Relaxed structures from a DFT study of P on Ge's site at the 90° Shockley partial in Ge (Fd-3m)

They can include metastable forms and reference structures, such as a clean host or a free molecule. Learned potentials proposed many of the starting structures, and made any amorphous part.

The defect in the dipole's cell (Ge575P, charge +1), relaxed in r2SCAN:
576
Lattice="19.6782 -19.7375 0.0104 21.9969 19.7375 -0.0297 0 0 16.0607" pbc="T T T"
Ge 20.509 -16.852 0.014
Ge 22.79 -16.014 0.013
Ge 15.725 -13.577 0.011
Ge 22.698 -13.557 0.009
Ge 18.05 -12.748 0.013
Ge 24.977 -12.691 0.006
Ge 11.01 -10.3 0.016
Ge 18.017 -10.276 0.009
Ge 24.949 -10.248 0.003
Ge 20.342 -9.455 0.007
Ge 20.372 -6.99 0.008
Ge 27.27 -6.991 -0.005
Ge 15.732 -6.16 0.002
Ge 22.698 -6.165 0.004
Ge 29.578 -6.19 0.017
Ge 8.613 -6.147 0.009
Ge 15.834 -3.69 0.002
Ge 22.804 -3.702 0.004
Ge 29.608 -3.744 0.026
Ge 3.829 -2.878 0.02
Ge 18.207 -2.879 0.002
Ge 25.137 -2.877 -0.005
Ge 18.521 -0.426 0.009
Ge 1.128 0.42 0.03
Ge 20.856 0.418 -0.011
Ge 35.543 2.79 0.003
Ge 7.673 2.918 -0.005
Ge 21.151 2.871 0.001
Ge 14.356 3.019 0.016
Ge 30.615 3.588 0.043
Ge 23.498 3.703 0
Ge 37.852 3.684 -0.008
Ge 16.659 3.765 0.003
Ge 30.648 6.09 0.015
Ge 16.72 6.201 0.006
Ge 23.607 6.164 -0.001
Ge 32.998 6.928 -0.012
Ge 19.025 7.006 -0.001
Ge 25.949 6.975 0.001
Ge 25.981 9.444 -0.003
Ge 12.157 9.457 -0.014
Ge 19.046 9.454 0.001
Ge 14.456 10.252 0.024
Ge 21.349 10.281 -0.007
Ge 28.315 10.259 0.009
Ge 21.315 12.739 -0.009
Ge 28.29 12.737 -0.005
Ge 16.72 13.485 -0.014
Ge 23.62 13.562 -0.012
Ge 23.524 16.022 -0.013
Ge 18.879 16.827 -0.016
Ge 31.922 -2.984 0.15
Ge 3.493 -0.415 0.081
Ge 7.948 0.449 0.071
Ge 14.428 12.685 0.058
Ge 13.924 0.641 0.275
Ge 32.47 -0.635 0.665
Ge 11.604 0.649 1.304
Ge 34.795 -0.605 1.696
Ge 11.042 3.001 1.841
Ge 12.198 -6.084 1.943
Ge 12.234 -3.578 1.875
Ge 24.341 0.407 1.937
Ge 8.718 7.071 1.937
Ge 17.055 -16.846 2.032
Ge 19.35 -16.011 2.025
Ge 19.237 -13.555 2.019
Ge 26.126 -13.524 1.998
Ge 14.506 -12.799 2.019
Ge 21.54 -12.73 2.014
Ge 14.502 -10.3 2.009
Ge 21.504 -10.273 2.011
Ge 28.379 -10.244 1.982
Ge 16.841 -9.465 2.019
Ge 30.694 -9.489 2.002
Ge 9.839 -9.441 2.024
Ge 23.807 -9.438 2.012
Ge 30.687 -7.068 2.01
Ge 16.875 -6.984 2.021
Ge 23.834 -6.987 2.011
Ge 9.845 -6.93 2.011
Ge 19.221 -6.171 2.017
Ge 26.144 -6.169 2.003
Ge 5.033 -3.69 2.034
Ge 19.327 -3.703 2.02
Ge 26.234 -3.716 2.005
Ge 35.234 -3.01 1.999
Ge 21.677 -2.875 2.009
Ge 28.548 -2.914 2.044
Ge 7.355 -2.828 2.043
Ge 14.678 -2.817 1.987
Ge 28.812 -0.455 1.96
Ge 21.967 -0.42 1.99
Ge 17.492 0.424 2.039
Ge 39.34 0.429 1.99
Ge 4.266 2.888 2.014
Ge 17.717 2.881 2.015
Ge 24.656 2.86 1.994
Ge 34.165 3.495 2.012
Ge 27.05 3.646 1.99
Ge 20.039 3.706 2.011
Ge 6.51 3.771 1.979
Ge 13.271 3.898 1.997
Ge 34.168 6.036 1.981
Ge 27.126 6.128 1.996
Ge 20.144 6.163 2.007
Ge 13.298 6.303 2.01
Ge 29.488 6.921 2.039
Ge 15.607 7.034 2.014
Ge 22.464 6.995 2.005
Ge 29.507 9.425 2.014
Ge 15.61 9.461 2.026
Ge 22.498 9.457 2.004
Ge 17.903 10.276 2.01
Ge 24.82 10.279 2.002
Ge 17.867 12.719 2.011
Ge 24.795 12.746 2
Ge 20.15 13.556 1.997
Ge 27.115 13.579 2.002
Ge 20.05 16.011 1.994
Ge 22.329 16.846 1.988
Ge 21.998 19.306 1.983
Ge 32.976 -6.269 2.104
Ge 15.177 -0.385 2.085
Ge 4.666 0.436 2.087
Ge 31.701 2.754 2.117
Ge 32.959 -3.838 2.164
Ge 7.082 -0.357 2.196
Ge 31.107 0.349 2.428
Ge 11.739 -0.357 3.608
Ge 35.791 0.37 3.826
Ge 11.13 -2.766 3.91
Ge 38.186 -0.444 3.95
Ge 27.667 0.382 3.938
Ge 9.886 3.854 3.861
Ge 9.872 6.278 3.921
Ge 20.515 -16.849 4.032
Ge 22.794 -16.009 4.031
Ge 15.732 -13.575 4.023
Ge 22.691 -13.558 4.023
Ge 18.053 -12.746 4.024
Ge 24.979 -12.727 4.016
Ge 11.01 -10.313 4.023
Ge 18.024 -10.28 4.021
Ge 24.939 -10.284 4.015
Ge 20.346 -9.458 4.019
Ge 27.232 -9.466 3.998
Ge 13.335 -9.432 4.008
Ge 20.377 -6.997 4.019
Ge 27.233 -7.039 4.009
Ge 13.351 -6.925 3.985
Ge 29.543 -6.308 4.014
Ge 22.698 -6.165 4.017
Ge 8.683 -6.058 4.03
Ge 15.714 -6.131 4.026
Ge 29.569 -3.904 4.027
Ge 36.337 -3.766 4.044
Ge 22.801 -3.708 4.013
Ge 15.789 -3.649 4.034
Ge 8.67 -3.536 4.023
Ge 3.798 -2.887 4.029
Ge 18.184 -2.863 4.029
Ge 25.124 -2.884 4.008
Ge 3.464 -0.424 4.029
Ge 25.351 -0.428 3.983
Ge 1.131 0.424 4.002
Ge 20.875 0.417 4.034
Ge 28.16 2.812 4.036
Ge 35.497 2.832 3.992
Ge 14.292 2.908 3.981
Ge 21.164 2.872 4.014
Ge 7.621 3.017 4.014
Ge 16.605 3.711 4.018
Ge 23.513 3.699 4.003
Ge 37.815 3.696 3.994
Ge 16.697 6.165 4.02
Ge 23.62 6.167 4.006
Ge 33 6.909 4.007
Ge 19.007 6.983 4.013
Ge 25.965 6.98 4.002
Ge 12.159 7.072 4.014
Ge 19.036 9.434 4.012
Ge 12.152 9.491 4.022
Ge 26.001 9.46 4.004
Ge 14.465 10.246 4.04
Ge 21.338 10.271 4.011
Ge 28.34 10.294 4.013
Ge 21.305 12.73 4.007
Ge 28.338 12.791 4.005
Ge 16.717 13.526 4.023
Ge 23.607 13.554 4.004
Ge 23.501 16.011 3.998
Ge 18.905 16.844 4.005
Ge 18.501 -0.41 4.086
Ge 14.034 0.446 4.064
Ge 30.643 6.078 4.079
Ge 14.448 12.669 4.076
Ge 31.797 -3.006 4.188
Ge 30.604 3.574 4.153
Ge 8.046 0.628 4.299
Ge 31.235 -0.657 4.73
Ge 10.356 0.639 5.342
Ge 28.913 -0.645 5.752
Ge 34.886 -0.456 5.941
Ge 10.919 2.981 5.87
Ge 17.023 -16.858 6.035
Ge 19.325 -16.023 6.037
Ge 19.227 -13.564 6.035
Ge 26.123 -13.51 6.038
Ge 14.554 -12.738 6.029
Ge 21.531 -12.74 6.032
Ge 14.528 -10.26 6.014
Ge 21.494 -10.283 6.03
Ge 28.384 -10.259 6
Ge 9.839 -9.451 6.034
Ge 23.797 -9.457 6.022
Ge 30.683 -9.463 6.037
Ge 16.862 -9.445 6.026
Ge 16.892 -6.976 6.022
Ge 23.816 -7.009 6.025
Ge 30.677 -7.042 6.046
Ge 9.845 -6.943 6.032
Ge 19.234 -6.166 6.025
Ge 26.122 -6.205 6.017
Ge 12.192 -6.093 6.009
Ge 26.181 -3.769 6.021
Ge 5.014 -3.711 6.026
Ge 19.343 -3.704 6.024
Ge 12.22 -3.589 5.984
Ge 28.484 -3.024 6.008
Ge 21.691 -2.873 6.022
Ge 35.167 -2.923 6.027
Ge 7.316 -2.824 6.018
Ge 21.987 -0.421 6.034
Ge 24.322 0.423 6.014
Ge 39.355 0.417 5.95
Ge 4.27 2.9 6.027
Ge 17.704 2.874 6.028
Ge 24.633 2.876 6.022
Ge 13.23 3.742 5.998
Ge 20.036 3.698 6.02
Ge 27.006 3.687 6.022
Ge 34.311 3.666 6.032
Ge 6.52 3.793 6.042
Ge 34.233 6.141 6.014
Ge 13.265 6.188 6.006
Ge 20.141 6.16 6.021
Ge 27.109 6.156 6.021
Ge 8.732 7.046 5.956
Ge 15.572 6.99 6.028
Ge 22.466 6.984 6.015
Ge 15.592 9.43 6.044
Ge 22.498 9.447 6.015
Ge 29.497 9.45 6.028
Ge 17.893 10.249 6.019
Ge 24.82 10.266 6.013
Ge 17.869 12.692 6.016
Ge 24.789 12.733 6.009
Ge 20.148 13.554 6.014
Ge 27.107 13.56 6.01
Ge 20.063 16.011 6.014
Ge 22.341 16.852 6.009
Ge 22.039 19.318 5.983
Ge 32.976 -6.27 6.089
Ge 32.953 -3.849 6.143
Ge 14.633 -2.815 6.067
Ge 6.797 -0.386 6.125
Ge 4.492 0.431 6.063
Ge 17.322 0.429 6.096
Ge 31.989 2.8 6.139
Ge 29.464 6.962 6.053
Ge 14.894 -0.347 6.203
Ge 32.613 0.389 6.434
Ge 10.223 -0.391 7.621
Ge 10.85 -2.804 7.916
Ge 27.947 0.345 7.853
Ge 36.039 0.384 7.924
Ge 9.888 3.841 7.911
Ge 20.507 -16.853 8.045
Ge 22.788 -16.015 8.043
Ge 15.739 -13.559 8.042
Ge 22.697 -13.558 8.039
Ge 18.057 -12.732 8.043
Ge 24.976 -12.692 8.037
Ge 11.01 -10.298 8.046
Ge 18.024 -10.266 8.04
Ge 24.948 -10.25 8.034
Ge 13.345 -9.453 8.024
Ge 20.346 -9.447 8.038
Ge 27.25 -9.433 8.008
Ge 13.378 -6.965 8.001
Ge 20.376 -6.985 8.038
Ge 27.268 -6.993 8.025
Ge 15.733 -6.158 8.032
Ge 22.701 -6.162 8.034
Ge 29.575 -6.193 8.048
Ge 8.613 -6.149 8.039
Ge 36.325 -3.796 8.009
Ge 8.527 -3.671 8.028
Ge 15.835 -3.688 8.033
Ge 22.805 -3.7 8.035
Ge 18.208 -2.878 8.032
Ge 25.138 -2.877 8.026
Ge 18.523 -0.425 8.04
Ge 25.521 -0.432 7.96
Ge 38.34 -0.437 7.985
Ge 20.859 0.419 8.02
Ge 28.206 2.812 7.987
Ge 35.529 2.821 8.034
Ge 7.671 2.917 8.025
Ge 21.151 2.871 8.032
Ge 14.356 3.019 8.046
Ge 23.498 3.703 8.03
Ge 37.829 3.713 8.025
Ge 16.659 3.765 8.033
Ge 30.65 6.089 8.044
Ge 16.719 6.202 8.036
Ge 23.608 6.165 8.029
Ge 9.864 6.263 7.965
Ge 32.998 6.935 8.019
Ge 12.162 7.036 8.009
Ge 19.024 7.008 8.029
Ge 25.95 6.975 8.031
Ge 25.982 9.444 8.028
Ge 12.157 9.456 8.016
Ge 19.045 9.457 8.032
Ge 21.349 10.281 8.023
Ge 28.315 10.259 8.039
Ge 21.316 12.737 8.021
Ge 28.289 12.738 8.025
Ge 16.718 13.507 8.014
Ge 23.619 13.564 8.019
Ge 23.525 16.024 8.017
Ge 18.896 16.835 8.014
Ge 29.61 -3.748 8.056
Ge 3.83 -2.877 8.05
Ge 3.493 -0.414 8.111
Ge 1.13 0.418 8.062
Ge 7.942 0.448 8.101
Ge 30.618 3.587 8.068
Ge 14.457 10.252 8.053
Ge 14.432 12.684 8.087
Ge 31.92 -2.986 8.183
Ge 13.923 0.641 8.304
Ge 32.484 -0.645 8.711
Ge 11.602 0.648 9.334
Ge 34.793 -0.637 9.762
Ge 12.233 -3.578 9.905
Ge 11.042 3.001 9.871
Ge 17.052 -16.848 10.048
Ge 19.239 -13.553 10.047
Ge 26.124 -13.526 10.029
Ge 14.506 -12.791 10.046
Ge 21.541 -12.728 10.045
Ge 14.504 -10.295 10.04
Ge 21.505 -10.271 10.042
Ge 28.376 -10.249 10.013
Ge 16.843 -9.461 10.049
Ge 30.689 -9.496 10.032
Ge 23.808 -9.437 10.043
Ge 30.681 -7.078 10.039
Ge 23.835 -6.986 10.041
Ge 9.845 -6.931 10.043
Ge 19.222 -6.168 10.048
Ge 26.145 -6.168 10.034
Ge 12.198 -6.084 9.973
Ge 26.237 -3.715 10.036
Ge 35.221 -3.024 10.038
Ge 21.678 -2.874 10.04
Ge 14.678 -2.816 10.017
Ge 21.97 -0.419 10.022
Ge 28.808 -0.45 9.991
Ge 24.343 0.408 9.97
Ge 39.371 0.426 10.009
Ge 4.264 2.887 10.045
Ge 17.717 2.882 10.046
Ge 24.656 2.861 10.025
Ge 34.17 3.532 10.024
Ge 27.05 3.647 10.019
Ge 20.039 3.706 10.041
Ge 6.509 3.769 10.01
Ge 13.271 3.897 10.027
Ge 27.127 6.128 10.027
Ge 34.163 6.053 10.021
Ge 20.144 6.164 10.037
Ge 13.297 6.303 10.041
Ge 15.607 7.034 10.044
Ge 22.464 6.996 10.035
Ge 8.716 7.067 9.967
Ge 29.507 9.426 10.045
Ge 22.498 9.458 10.035
Ge 17.901 10.282 10.04
Ge 24.82 10.28 10.033
Ge 17.864 12.728 10.038
Ge 24.795 12.747 10.031
Ge 20.152 13.554 10.03
Ge 27.115 13.579 10.033
Ge 20.055 16.003 10.017
Ge 22.331 16.847 10.021
Ge 22.016 19.309 10.03
Ge 19.345 -16.009 10.053
Ge 9.84 -9.443 10.057
Ge 16.876 -6.981 10.052
Ge 32.969 -6.286 10.131
Ge 5.032 -3.689 10.065
Ge 19.328 -3.701 10.051
Ge 28.55 -2.911 10.072
Ge 7.354 -2.829 10.074
Ge 15.177 -0.385 10.115
Ge 4.66 0.434 10.122
Ge 17.492 0.424 10.069
Ge 31.711 2.763 10.141
Ge 29.489 6.921 10.067
Ge 15.61 9.461 10.056
Ge 32.958 -3.864 10.188
Ge 7.077 -0.357 10.229
Ge 31.103 0.358 10.439
Ge 11.74 -0.357 11.638
Ge 11.13 -2.766 11.94
Ge 35.783 0.361 11.869
Ge 9.886 3.854 11.892
Ge 15.731 -13.575 12.047
Ge 24.979 -12.726 12.047
Ge 24.94 -10.283 12.046
Ge 20.346 -9.458 12.049
Ge 27.233 -9.464 12.028
Ge 13.336 -9.431 12.039
Ge 20.378 -6.996 12.049
Ge 27.234 -7.037 12.04
Ge 13.352 -6.925 12.016
Ge 29.545 -6.306 12.043
Ge 22.698 -6.165 12.047
Ge 22.802 -3.708 12.044
Ge 25.125 -2.883 12.039
Ge 25.354 -0.427 12.018
Ge 38.181 -0.445 11.952
Ge 1.131 0.424 12.048
Ge 27.671 0.382 11.972
Ge 35.497 2.828 11.997
Ge 14.292 2.908 12.012
Ge 21.164 2.872 12.045
Ge 7.621 3.017 12.044
Ge 16.605 3.712 12.049
Ge 23.513 3.7 12.033
Ge 37.815 3.696 12.012
Ge 23.62 6.167 12.037
Ge 9.872 6.277 11.951
Ge 33.001 6.911 12.044
Ge 19.007 6.983 12.043
Ge 25.965 6.98 12.032
Ge 12.159 7.072 12.045
Ge 19.035 9.435 12.041
Ge 26.001 9.46 12.034
Ge 21.338 10.271 12.043
Ge 28.34 10.294 12.043
Ge 21.304 12.73 12.04
Ge 28.338 12.791 12.035
Ge 23.607 13.553 12.036
Ge 23.501 16.011 12.029
Ge 18.905 16.844 12.022
Ge 20.516 -16.849 12.059
Ge 22.794 -16.008 12.062
Ge 22.692 -13.558 12.053
Ge 18.052 -12.746 12.051
Ge 11.01 -10.311 12.061
Ge 18.024 -10.28 12.051
Ge 8.683 -6.058 12.061
Ge 15.714 -6.131 12.057
Ge 29.572 -3.901 12.056
Ge 36.337 -3.766 12.072
Ge 15.789 -3.648 12.065
Ge 8.67 -3.536 12.054
Ge 3.798 -2.887 12.063
Ge 18.184 -2.863 12.06
Ge 3.464 -0.424 12.073
Ge 18.501 -0.41 12.117
Ge 14.034 0.446 12.094
Ge 20.874 0.417 12.064
Ge 28.159 2.813 12.066
Ge 30.643 6.081 12.111
Ge 16.697 6.165 12.05
Ge 12.152 9.491 12.052
Ge 14.465 10.243 12.072
Ge 14.448 12.665 12.105
Ge 16.716 13.525 12.058
Ge 31.804 -3.009 12.206
Ge 30.601 3.578 12.171
Ge 8.047 0.628 12.33
Ge 31.256 -0.655 12.738
Ge 10.357 0.639 13.372
Ge 28.931 -0.64 13.782
Ge 10.92 2.981 13.9
Ge 17.027 -16.856 14.048
Ge 14.528 -10.264 14.045
Ge 28.386 -10.256 14.031
Ge 26.124 -6.202 14.048
Ge 12.192 -6.092 14.04
Ge 12.221 -3.588 14.015
Ge 28.49 -3.018 14.036
Ge 7.317 -2.824 14.05
Ge 34.89 -0.447 14.018
Ge 24.321 0.423 14.045
Ge 39.323 0.42 13.962
Ge 34.314 3.638 14.041
Ge 13.231 3.742 14.028
Ge 20.036 3.698 14.05
Ge 13.265 6.188 14.037
Ge 20.141 6.16 14.05
Ge 8.734 7.049 13.986
Ge 22.466 6.984 14.046
Ge 22.498 9.446 14.046
Ge 17.894 10.244 14.05
Ge 24.82 10.265 14.044
Ge 17.87 12.686 14.044
Ge 24.789 12.732 14.04
Ge 20.145 13.557 14.047
Ge 27.107 13.559 14.041
Ge 20.057 16.018 14.037
Ge 22.338 16.851 14.041
Ge 22.02 19.315 14.027
Ge 19.331 -16.024 14.064
Ge 19.225 -13.565 14.063
Ge 26.124 -13.509 14.069
Ge 14.556 -12.744 14.056
Ge 21.531 -12.74 14.063
Ge 21.493 -10.284 14.06
Ge 23.798 -9.456 14.053
Ge 30.686 -9.459 14.067
Ge 9.838 -9.448 14.067
Ge 16.861 -9.448 14.056
Ge 16.891 -6.978 14.053
Ge 23.817 -7.008 14.055
Ge 30.681 -7.036 14.075
Ge 9.845 -6.941 14.064
Ge 32.982 -6.264 14.118
Ge 19.233 -6.167 14.055
Ge 26.184 -3.765 14.05
Ge 5.015 -3.712 14.058
Ge 19.342 -3.705 14.054
Ge 21.69 -2.874 14.053
Ge 35.182 -2.928 14.075
Ge 14.633 -2.815 14.098
Ge 21.986 -0.421 14.065
Ge 4.499 0.433 14.098
Ge 17.321 0.429 14.126
Ge 4.272 2.901 14.058
Ge 17.704 2.874 14.059
Ge 24.633 2.876 14.053
Ge 27.005 3.687 14.052
Ge 6.522 3.794 14.073
Ge 34.239 6.129 14.053
Ge 27.108 6.156 14.052
Ge 15.572 6.989 14.059
Ge 29.462 6.962 14.083
Ge 15.592 9.429 14.076
Ge 29.497 9.451 14.06
Ge 32.955 -3.839 14.17
Ge 6.802 -0.386 14.159
Ge 14.894 -0.347 14.233
Ge 31.978 2.813 14.166
Ge 32.603 0.407 14.472
Ge 10.227 -0.391 15.651
Ge 10.851 -2.804 15.947
Ge 27.952 0.343 15.883
Ge 9.889 3.842 15.942
Ge 27.251 -9.431 16.039
Ge 13.378 -6.966 16.031
Ge 36.322 -3.821 16.046
Ge 25.522 -0.433 15.989
Ge 38.299 -0.428 16.01
P 36.021 0.365 15.952
Ge 28.205 2.811 16.017
Ge 9.865 6.264 15.996
Ge 12.163 7.037 16.039
Ge 13.345 -9.455 16.054
Ge 8.528 -3.67 16.058
